Relaxed structures: P63/mmc Zr(10-10) on P-3m1 SrZn2As2(10-11)

4 cells of Zr(10-10) on 2 of SrZn2As2(10-11), with [2-423] along [2-1-1-3]; the film is strained by +2.5% and −0.1% in the plane and −1.0% along its normal. The learned potential PET-MAD placed the film on the substrate, for up to three pairs of terminations. DFT then relaxed up to 6 Å on each side of the interface, with the rest of the substrate held and the rest of the film rigid, and the same atoms of each slab alone.

The interface (As28Sr14Zn28Zr40), relaxed in r2SCAN+rVV10:
110
Lattice="2.1011 8.1093 0 -8.4045 0 0 0 0 48" pbc="T T F"
Zn -4.206 2.88 7.015
Zn -0.003 2.88 7.015
As -6.308 4.111 7.17
As -2.105 4.111 7.17
Sr -4.211 6.382 7.353
Sr -0.009 6.382 7.353
As -4.211 0.538 7.551
As -0.008 0.538 7.551
Zn -6.309 1.651 8.474
Zn -2.107 1.651 8.474
Zn -6.302 4.517 9.689
Zn -2.1 4.517 9.689
As -4.205 5.735 10.426
As -0.003 5.735 10.426
Sr -6.309 8.035 10.659
Sr -2.107 8.035 10.659
As -6.307 2.232 10.894
As -2.104 2.232 10.894
Zn -4.202 3.435 11.608
Zn 0 3.435 11.608
Zn -4.202 6.194 12.938
Zn 0 6.194 12.938
As -6.303 7.382 13.699
As -2.101 7.382 13.699
Sr -6.303 1.577 13.899
Sr -2.101 1.577 13.899
As -4.202 3.88 14.1
As 0 3.88 14.1
Zn -6.303 5.069 14.861
Zn -2.101 5.069 14.861
Zn -6.303 7.827 16.19
Zn -2.101 7.827 16.19
As -6.303 0.906 16.951
As -2.101 0.906 16.951
Sr -4.202 3.21 17.151
Sr 0 3.21 17.151
As -6.303 5.514 17.352
As -2.101 5.514 17.352
Zn -4.202 6.702 18.113
Zn 0 6.702 18.113
Zn -6.303 1.351 19.442
Zn -2.101 1.351 19.442
As -4.202 2.539 20.203
As 0 2.539 20.203
Sr -6.303 4.843 20.404
Sr -2.101 4.843 20.404
As -4.202 7.147 20.604
As 0 7.147 20.604
Zn -4.202 0.226 21.365
Zn 0 0.226 21.365
Zn -4.202 2.984 22.695
Zn 0 2.984 22.695
As -6.28 4.179 23.405
As -2.111 4.186 23.503
Sr -4.206 6.513 23.713
Sr -0.028 6.473 23.709
As -0.083 0.704 23.804
As -4.224 0.681 23.856
Zn -6.359 1.787 24.532
Zn -2.199 1.919 24.702
Zn -5.741 4.359 25.744
Zn -2.158 4.657 25.978
Sr -0.131 0.117 26.723
As -0.134 6.013 26.824
Sr -4.309 0.133 26.991
As -6.425 2.35 27.003
As -4.232 5.899 27.01
As -2.397 2.509 27.257
Zn -0.111 3.124 28.019
Zn -6.564 5.096 28.018
Zr -2.034 5.043 28.948
Zr -4.583 3.159 29.062
Zr 0.365 6.961 29.479
Zr -6.967 1.224 29.582
Zr -4.823 6.196 29.918
Zr -1.688 1.97 30.065
Zr -4.331 0.015 30.426
Zr 0.93 4.075 30.468
Zr -3.259 4.092 31.855
Zr 1.96 8.077 32.043
Zr -5.774 2.122 32.189
Zr -0.75 6.007 32.172
Zr -3.588 7.134 32.946
Zr -2.949 1.003 32.956
Zr -0.386 2.967 32.969
Zr -6.142 5.121 32.96
Zr -7.205 1.018 34.847
Zr -4.578 3.046 34.847
Zr -1.952 5.073 34.847
Zr 0.674 7.1 34.847
Zr -4.318 0.005 35.723
Zr -1.691 2.032 35.723
Zr 0.935 4.059 35.723
Zr -4.843 6.087 35.723
Zr -0.116 0.006 37.642
Zr -5.894 2.033 37.642
Zr -3.268 4.061 37.642
Zr -0.641 6.088 37.642
Zr -3.007 1.02 38.425
Zr -0.38 3.047 38.425
Zr -6.158 5.074 38.425
Zr -3.532 7.101 38.425
Zr -7.211 1.016 40.297
Zr -4.585 3.044 40.297
Zr -1.958 5.071 40.297
Zr 0.668 7.098 40.297
Zr -4.326 0.001 41.016
Zr -1.7 2.029 41.016
Zr 0.927 4.056 41.016
Zr -4.851 6.083 41.016

The strained slab of P63/mmc Zr(10-10) alone (Zr40), relaxed in r2SCAN+rVV10:
40
Lattice="2.1011 8.1093 0 -8.4045 0 0 0 0 25.6" pbc="T T F"
Zr -7.242 1.044 6.949
Zr -4.616 3.072 6.949
Zr -1.99 5.099 6.949
Zr 0.637 7.126 6.949
Zr -4.352 0.03 7.769
Zr -1.726 2.058 7.769
Zr 0.9 4.085 7.769
Zr -4.878 6.112 7.769
Zr -0.15 0.032 9.603
Zr -5.928 2.059 9.603
Zr -3.302 4.086 9.603
Zr -0.675 6.114 9.603
Zr -3.039 1.045 10.465
Zr -0.413 3.072 10.465
Zr -6.191 5.099 10.465
Zr -3.564 7.127 10.465
Zr -7.239 1.045 12.362
Zr -4.613 3.072 12.362
Zr -1.986 5.1 12.362
Zr 0.64 7.127 12.362
Zr -4.352 0.031 13.238
Zr -1.726 2.059 13.238
Zr 0.901 4.086 13.238
Zr -4.877 6.113 13.238
Zr -0.15 0.033 15.158
Zr -5.928 2.06 15.158
Zr -3.302 4.087 15.158
Zr -0.676 6.115 15.158
Zr -3.041 1.046 15.941
Zr -0.414 3.074 15.941
Zr -6.193 5.101 15.941
Zr -3.566 7.128 15.941
Zr -7.245 1.043 17.812
Zr -4.619 3.07 17.812
Zr -1.992 5.098 17.812
Zr 0.634 7.125 17.812
Zr -4.36 0.028 18.532
Zr -1.734 2.055 18.532
Zr 0.893 4.083 18.532
Zr -4.885 6.11 18.532
